Relaxed structures from a DFT study of a Si dangling bond (backed by three Si, a model of the Pb1 centre) near the interface of SiO2 on Si(001)

They can include metastable forms and reference structures, such as a clean host or a free molecule. Learned potentials proposed many of the starting structures, and made any amorphous part.

A periodic cell (H11O172Si332, charge +1), relaxed in HSE06:
515
Lattice="12.1738 12.1738 0 -12.1738 12.1738 0 -0.3008 0.1299 29.8115" pbc="T T T"
O 0.972 8.331 0.028
O 0.977 20.497 0.031
O 5.981 6.079 0.132
Si -2.801 11.263 0.127
O 5.984 18.254 0.13
Si 9.532 11.318 0.15
O -8.348 13.552 0.249
O 3.833 13.535 0.26
Si 2.464 8.955 0.414
Si 2.471 21.127 0.415
O -1.739 10.114 0.508
O -1.618 22.312 0.484
Si 4.488 5.55 0.649
Si -5.042 10.573 0.649
Si -9.9 13.099 0.566
Si 2.268 13.096 0.568
Si 4.491 17.741 0.64
Si -0.432 19.842 0.649
Si -4.705 6.633 0.69
Si -0.444 7.688 0.651
Si -6.869 14.089 0.718
Si 5.289 14.135 0.698
Si -4.691 18.749 0.671
Si -0.255 3.917 0.762
Si -0.259 16.081 0.76
Si -2.604 3.315 0.924
Si -2.603 15.46 0.922
Si 7.375 10.629 1.045
O -2.299 12.498 1.025
O 10.033 12.553 1.025
Si -9.832 10.983 1.7
Si 2.317 10.98 1.7
Si 3.514 7.337 1.829
Si 3.528 19.521 1.837
Si -1.26 9.439 1.942
Si -6.048 12.252 1.947
Si -1.202 21.615 1.94
Si 1.131 2.443 1.971
Si -0.067 5.88 2.003
Si 7.192 8.514 1.979
Si -4.962 8.599 1.952
Si 6.072 12.285 1.969
Si 1.122 14.608 1.971
Si -0.06 18.041 2.004
Si -3.752 4.99 2.059
Si -7.346 15.91 2.079
Si 4.821 15.929 2.086
Si -3.754 17.129 2.071
Si -2.509 13.571 2.242
Si 9.723 13.612 2.247
Si 0.518 10.418 3.188
Si 4.148 11.549 3.182
Si -7.987 11.561 3.164
Si 0.554 22.596 3.198
Si 2.931 3.147 3.332
Si 1.768 6.645 3.277
Si -6.841 8.015 3.253
Si 5.295 7.998 3.275
Si -3.128 9.099 3.349
Si 9.075 9.144 3.327
Si 2.922 15.319 3.33
Si 1.777 18.818 3.272
Si -1.916 5.568 3.408
Si 7.868 12.853 3.44
Si -5.533 16.455 3.43
Si 6.65 16.469 3.418
Si -1.916 17.734 3.399
Si -0.554 1.808 3.495
Si -4.364 12.863 3.456
Si -0.586 13.956 3.465
Si 1.131 8.551 4.559
Si -7.414 9.805 4.644
Si -8.62 13.397 4.572
Si 3.544 13.403 4.58
Si 1.145 20.722 4.562
Si -1.284 3.699 4.717
Si 2.37 4.921 4.736
Si -6.177 6.185 4.653
Si 5.992 6.171 4.662
Si 4.753 9.804 4.656
Si -3.727 10.963 4.687
Si 8.455 10.967 4.703
Si -0.047 12.112 4.74
Si -1.293 15.855 4.705
Si 2.371 17.096 4.736
Si -0.035 24.288 4.744
Si -2.516 7.353 4.777
Si -4.966 14.656 4.806
Si 7.205 14.658 4.783
Si -2.522 19.522 4.762
Si -0.645 7.977 6.034
Si 2.928 9.156 5.992
Si -5.574 10.37 6.024
Si 6.597 10.369 6.028
Si -10.381 12.788 6.033
Si 1.779 12.786 6.031
Si -6.839 14.009 6.032
Si 5.338 14.006 6.024
Si 4.209 17.706 6.048
Si -0.647 20.16 6.02
Si 2.943 21.332 5.99
Si -3.1 3.069 6.078
Si 0.532 4.317 6.067
Si 4.201 5.53 6.057
Si -4.369 6.74 6.067
Si -1.911 11.56 6.061
Si 10.278 11.563 6.07
Si -3.104 15.251 6.087
Si 0.525 16.483 6.053
Si -4.373 18.919 6.065
Si 1.148 2.459 7.376
Si -3.747 4.902 7.412
Si -0.068 6.144 7.403
Si 3.57 7.355 7.391
Si -4.967 8.561 7.418
Si 7.209 8.562 7.421
Si -1.292 9.76 7.428
Si -9.809 10.968 7.391
Si 2.359 10.97 7.391
Si -6.185 12.197 7.386
Si 5.99 12.2 7.386
Si -2.502 13.407 7.405
Si 9.672 13.409 7.407
Si 1.144 14.634 7.374
Si -7.395 15.85 7.39
Si 4.783 15.852 7.382
Si -3.739 17.083 7.414
Si -0.077 18.314 7.389
Si 3.574 19.528 7.388
Si -1.289 21.931 7.431
Si -0.675 1.863 8.747
Si -1.902 5.52 8.747
Si -4.35 12.815 8.736
Si 7.826 12.816 8.739
Si -0.679 14.036 8.746
Si -9.214 15.254 8.746
Si 2.961 15.254 8.738
Si 1.751 18.905 8.745
Si 1.755 6.731 8.758
Si -6.781 7.939 8.774
Si 5.39 7.941 8.775
Si -3.129 9.146 8.776
Si 0.531 10.399 8.764
Si -7.997 11.576 8.754
Si 4.175 11.577 8.752
Si 6.603 16.447 8.759
Si -5.57 16.451 8.757
Si -1.901 17.7 8.751
Si -3.127 21.32 8.779
Si 0.537 22.572 8.764
Si -1.276 3.696 10.106
Si 2.373 4.901 10.113
Si -2.539 7.303 10.132
Si 1.123 8.553 10.095
Si -7.387 9.767 10.117
Si 4.786 9.77 10.117
Si -3.738 11 10.099
Si 8.437 11 10.101
Si -12.248 12.231 10.116
Si -0.075 12.233 10.117
Si -8.611 13.422 10.094
Si 3.563 13.424 10.091
Si -4.939 14.637 10.111
Si 7.234 14.636 10.114
Si -1.276 15.87 10.105
Si 2.371 17.075 10.105
Si -6.185 18.268 10.132
Si 5.988 18.267 10.132
Si -2.536 19.479 10.136
Si 1.124 20.724 10.092
Si 2.948 9.141 11.44
Si -6.78 14.024 11.442
Si 5.392 14.023 11.443
Si 2.949 21.313 11.438
Si -3.111 3.105 11.463
Si 0.568 4.277 11.47
Si 4.17 5.496 11.517
Si -4.358 6.676 11.505
Si -0.697 7.926 11.452
Si -5.563 10.399 11.458
Si 6.611 10.4 11.459
Si -1.916 11.63 11.452
Si 10.259 11.63 11.453
Si -10.429 12.838 11.479
Si 1.746 12.839 11.478
Si -3.112 15.28 11.462
Si 0.569 16.451 11.466
Si 4.168 17.67 11.513
Si -4.358 18.851 11.506
Si -0.695 20.102 11.453
Si -0.035 6.103 12.801
Si 3.531 7.348 12.845
Si -4.987 8.549 12.777
Si 7.187 8.55 12.777
Si -1.343 9.768 12.757
Si -9.844 10.962 12.759
Si 2.331 10.964 12.76
Si -6.176 12.227 12.82
Si 5.997 12.228 12.822
Si -2.495 13.474 12.815
Si 9.679 13.474 12.816
Si -7.369 15.814 12.844
Si 4.803 15.814 12.843
Si -0.034 18.276 12.799
Si 3.53 19.521 12.844
Si -1.342 21.943 12.759
Si 1.185 2.485 12.887
Si -3.73 4.863 12.914
Si 1.186 14.66 12.886
Si -3.73 17.036 12.914
Si -3.186 9.201 14.104
Si 8.988 9.202 14.104
Si 0.499 10.323 14.078
Si -8.035 11.556 14.115
Si 4.14 11.557 14.117
Si 0.5 22.498 14.079
Si -0.679 1.904 14.204
Si -1.819 5.51 14.175
Si 1.735 6.695 14.238
Si -6.801 7.979 14.151
Si 5.373 7.98 14.151
Si -4.346 12.926 14.154
Si 7.827 12.926 14.154
Si -0.679 14.078 14.203
Si -1.818 17.684 14.174
Si 1.735 18.87 14.237
Si -9.125 15.187 14.281
Si 3.048 15.188 14.281
Si -5.599 16.398 14.274
Si 6.575 16.397 14.273
Si -2.456 7.404 15.414
Si -3.804 11.068 15.422
Si 8.37 11.068 15.422
Si -0.101 12.151 15.405
Si -2.456 19.578 15.413
Si -0.101 24.325 15.406
Si -6.199 6.166 15.476
Si 1.053 8.543 15.544
Si -7.401 9.787 15.526
Si 4.773 9.787 15.527
Si -6.2 18.34 15.476
Si 1.052 20.717 15.544
Si -1.251 3.714 15.627
Si 2.501 4.894 15.593
Si -8.585 13.272 15.615
Si 3.59 13.273 15.615
Si -1.251 15.888 15.627
Si 2.5 17.07 15.592
Si -5.031 14.565 15.742
Si 7.144 14.566 15.743
Si -4.231 6.597 16.633
Si -4.232 18.771 16.632
Si -1.891 11.431 16.708
Si 10.282 11.432 16.708
Si -9.338 9.352 16.801
Si 2.836 9.351 16.8
Si -5.736 10.928 16.755
Si 6.439 10.928 16.755
Si -10.399 12.271 16.793
Si 1.776 12.271 16.791
Si -3.288 3.56 16.876
Si 0.683 4.317 16.921
Si -0.923 8.455 16.867
Si -3.29 15.733 16.874
Si 0.683 16.494 16.921
Si -0.924 20.63 16.865
Si 4.306 5.573 17.001
Si -6.644 13.214 16.989
Si 5.531 13.214 16.989
Si 4.306 17.746 17
O -3.88 5.071 17.105
O -3.883 17.244 17.101
O -1.434 9.951 17.23
O -1.436 22.125 17.229
O -9.848 10.817 17.299
O 2.327 10.818 17.299
O 0.403 5.766 17.604
O 0.403 17.939 17.61
H -7.379 16.518 17.695
H 4.793 16.517 17.693
O -4.325 7.634 17.887
H -2.134 12.312 17.88
H 10.038 12.312 17.88
O -4.325 19.807 17.887
O 3.083 8.419 18.137
O -5.297 10.157 18.147
O 6.879 10.158 18.148
O 3.084 20.592 18.136
O 1.049 3.333 18.169
O -10.909 12.929 18.19
O 1.266 12.929 18.188
O 1.054 15.506 18.165
O -2.953 3.111 18.415
O -0.835 7.832 18.371
O -2.959 15.286 18.413
O -0.836 20.008 18.37
Si 4.152 7.299 18.64
Si 4.152 19.472 18.64
Si -0.468 6.34 18.834
Si -5.143 8.681 18.795
Si 7.031 8.681 18.794
Si -0.475 18.516 18.834
O -6.628 8.068 18.946
O 5.546 8.069 18.945
Si 1.581 2.082 19.036
O -1.801 5.46 18.985
Si 1.584 14.256 19.032
O -1.812 17.638 18.976
Si -7.575 13.501 19.203
Si 4.6 13.499 19.203
O 3.195 14.349 19.23
O -8.982 14.351 19.231
Si -2.509 4.145 19.59
Si -2.512 16.322 19.585
O -7.865 12.012 19.813
O 4.31 12.01 19.815
O 3.726 6.722 20.121
O 3.725 18.891 20.119
O 0.405 6.338 20.171
O -4.339 8.831 20.183
O 7.833 8.83 20.184
O -6.551 14.282 20.185
O 5.626 14.279 20.185
O 0.386 18.513 20.178
O 0.775 1.973 20.435
O -3.772 4.639 20.437
O 0.778 14.148 20.431
O -3.772 16.814 20.438
O -1.426 3.398 20.486
O -1.42 15.579 20.474
H -10.052 11.001 20.615
H 2.122 11.001 20.616
O -6.096 17.91 20.801
O 6.079 17.91 20.798
H 2.408 7.951 21.072
O -3.456 11.143 21.136
O 8.713 11.144 21.137
Si -8.72 11.391 21.069
Si 3.454 11.389 21.071
O -1.59 13.045 21.137
O 10.584 13.037 21.143
O -4.181 13.633 21.094
O 7.996 13.635 21.097
H 2.405 20.125 21.064
Si -0.645 2.187 21.177
Si -0.643 14.367 21.169
Si 4.705 6.359 21.383
Si 4.706 18.532 21.38
Si -4.906 4.921 21.523
Si -4.055 9.694 21.52
Si 8.115 9.694 21.52
Si -5.631 14.194 21.511
Si 6.544 14.195 21.511
Si -4.907 17.095 21.524
Si 0.536 6.956 21.652
O 1.717 8.049 21.732
O -7.967 10.11 21.706
O 4.204 10.107 21.706
Si -3.064 12.61 21.658
Si 9.108 12.608 21.661
Si 0.533 19.135 21.655
O 1.71 20.232 21.719
O -0.848 7.669 22.052
O -5.46 15.688 22.101
O 6.713 15.689 22.1
O -0.845 19.846 22.076
O -7.132 7.7 22.201
O 5.042 7.699 22.208
O -8.833 12.534 22.214
O 3.344 12.529 22.218
O 4.003 5.236 22.302
O -5.454 9.804 22.306
O 6.718 9.804 22.308
O 4.01 17.408 22.302
O -2.987 9.019 22.503
O -2.989 21.195 22.503
O 0.78 5.696 22.635
Si -6.94 9.254 22.594
Si 5.232 9.254 22.596
O -6.323 13.256 22.645
O 5.853 13.258 22.646
O 0.793 17.875 22.632
O -0.407 2.64 22.711
O -0.401 14.828 22.7
O -4.401 5.815 22.775
O -4.402 17.989 22.776
O -2.21 4.557 23.21
Si -1.79 8.236 23.216
Si -7.847 13.317 23.216
Si 4.33 13.316 23.217
O -8.281 14.865 23.181
O 3.889 14.862 23.181
O -2.197 16.752 23.202
Si -1.798 20.415 23.228
O -3.135 12.703 23.274
O 9.033 12.699 23.279
Si 3.875 4.242 23.57
Si 3.878 16.413 23.57
Si -1.171 3.5 23.848
Si -1.165 15.686 23.837
Si -3.218 5.64 23.861
Si -3.218 17.816 23.861
O -2.436 7.028 24.087
O -2.453 19.213 24.101
Si 1.076 5.313 24.164
O -0.909 9.148 24.229
O -7.175 9.416 24.196
O 5 9.423 24.199
Si 1.081 17.492 24.163
O -0.933 21.334 24.247
O 2.46 4.52 24.277
O 2.466 16.7 24.279
O -0.873 12.419 24.484
O 11.286 12.401 24.501
Si -2.322 13.115 24.597
Si 9.841 13.104 24.605
O -0.083 4.318 24.717
O -7.944 12.636 24.69
O 4.241 12.636 24.693
O -2.067 14.701 24.741
O -0.076 16.496 24.712
O -7.132 16.707 24.66
O 5.045 16.695 24.663
O -2.069 2.514 24.758
O 1.141 6.664 25.03
O -10.488 11.997 24.984
O 1.696 12.002 24.977
O 1.134 18.843 25.029
O 4.806 7.063 25.169
O 4.812 19.225 25.162
O -3.771 5.116 25.278
O -3.769 17.277 25.273
Si -6.737 8.508 25.466
Si 5.434 8.517 25.47
O -5.115 8.501 25.637
O 7.058 8.518 25.645
Si -11.958 12.151 25.637
Si 0.222 12.154 25.625
Si -0.996 9.371 25.838
Si -9.095 12.28 25.77
Si 3.084 12.284 25.768
Si 4.949 5.615 25.858
O -3.108 12.637 25.904
O 9.038 12.619 25.905
Si 4.948 17.78 25.858
Si -1.005 21.549 25.856
O -2.583 9.416 26.122
O -2.591 21.607 26.158
O -0.243 10.741 26.301
O -0.249 22.916 26.324
Si 1.124 7.37 26.476
O 2.263 8.519 26.519
Si 1.118 19.546 26.477
O 2.253 20.697 26.516
O 0.312 1.303 26.604
O -0.302 8.131 26.634
Si -4.098 9.271 26.64
O 0.32 13.476 26.6
O -0.311 20.302 26.64
Si -4.413 5.076 26.748
Si 8.067 9.27 26.666
O -8.874 11.008 26.736
O 3.3 11.012 26.739
O -9.268 13.565 26.75
O 2.914 13.57 26.747
Si -4.415 17.243 26.741
O -5.885 17.903 26.741
O 3.691 5.223 26.773
O -4.702 10.762 26.833
O 3.685 17.395 26.768
O 6.281 17.885 26.751
O -7.366 8.984 26.884
O 4.813 8.998 26.892
O 7.454 10.754 26.907
Si -3.881 12.105 27.194
Si 8.276 12.109 27.208
O -4.701 15.73 27.209
O 7.495 15.727 27.208
Si -8.859 9.484 27.26
Si 3.314 9.488 27.263
Si -10.614 14.098 27.479
Si 1.564 14.099 27.474
O 1.753 3.544 27.637
O 1.4 6.201 27.584
O 1.753 15.719 27.639
O 1.396 18.375 27.583
Si 2.487 5 27.812
O -3.449 5.888 27.771
O -4.885 13.216 27.779
O 7.276 13.217 27.797
Si 2.485 17.176 27.811
O -3.441 18.059 27.757
O -4.004 8.482 28.046
O -4.019 20.647 28.068
O -2.841 11.738 28.376
O 9.328 11.761 28.392
Si -4.878 14.693 28.424
Si 7.298 14.704 28.425
Si -3.434 7.161 28.803
Si -3.427 19.32 28.796
O -9.162 9.39 28.851
O 3.019 9.399 28.857
O -10.892 13.393 28.913
O 1.295 13.391 28.908
H -0.163 4.277 29.162
H -6.135 10.488 29.223
O 5.895 14.793 29.25
H -0.164 16.448 29.162
O 3.17 5.167 29.277
O -1.909 7.425 29.347
O -6.268 14.776 29.266
O 3.172 17.342 29.274
O -3.611 14.991 29.375
O 8.551 14.972 29.398
O -1.912 19.602 29.351
